Relaxed surfaces of LuZnGaO4 (P21/c)

Miller indices refer to the conventional cell with roughly a = 8.7 Å, b = 6.8 Å, c = 5.9 Å, beta = 103.1°. A slab's termination, or an adsorbate's site, needn't be the most stable one. Unless it was free, the lattice is the bulk crystal's, which may come from another functional.

A (100) slab (8 Ga, 8 Lu, 32 O and 8 Zn atoms), relaxed in r2SCAN:
56
Lattice="5.8286 0 0 0 6.7486 0 0 0 30.5022" pbc="T T F"
O 4.308 4.124 7.633
O 1.394 5.999 7.633
O 4.473 0.946 7.717
O 1.559 2.429 7.717
Ga 0.531 0.848 8.033
Ga 3.446 2.526 8.033
Zn 0.456 4.253 7.983
Zn 3.371 5.87 7.983
O 0.513 0.826 9.925
O 3.427 2.549 9.925
O 0.505 4.24 9.981
O 3.419 5.883 9.981
Lu 4.377 0.837 10.999
Lu 1.463 2.538 10.999
Lu 4.409 4.224 11.041
Lu 1.495 5.899 11.041
O 2.451 0.865 12.034
O 5.366 2.509 12.034
O 2.444 4.192 12.146
O 5.358 5.931 12.146
Zn 2.464 0.838 13.998
Zn 5.378 2.536 13.998
Ga 2.451 4.217 14.072
Ga 5.365 5.906 14.072
O 4.358 4.291 14.238
O 1.443 5.832 14.238
O 4.443 0.792 14.345
O 1.529 2.583 14.345
O 2.441 4.166 16.157
O 5.356 5.957 16.157
O 2.527 0.917 16.264
O 5.441 2.458 16.264
Ga 4.433 0.842 16.431
Ga 1.519 2.532 16.431
Zn 4.42 4.212 16.504
Zn 1.506 5.911 16.504
O 4.44 0.817 18.357
O 1.526 2.557 18.357
O 4.433 4.239 18.468
O 1.519 5.884 18.468
Lu 2.475 0.849 19.461
Lu 5.39 2.525 19.461
Lu 2.507 4.211 19.503
Lu 5.421 5.912 19.503
O 0.551 0.866 20.521
O 3.465 2.508 20.521
O 0.543 4.2 20.577
O 3.457 5.923 20.577
Zn 0.6 0.879 22.52
Zn 3.514 2.495 22.52
Ga 0.525 4.222 22.47
Ga 3.439 5.901 22.47
O 2.412 4.32 22.786
O 5.326 5.803 22.786
O 2.576 0.75 22.87
O 5.49 2.625 22.87
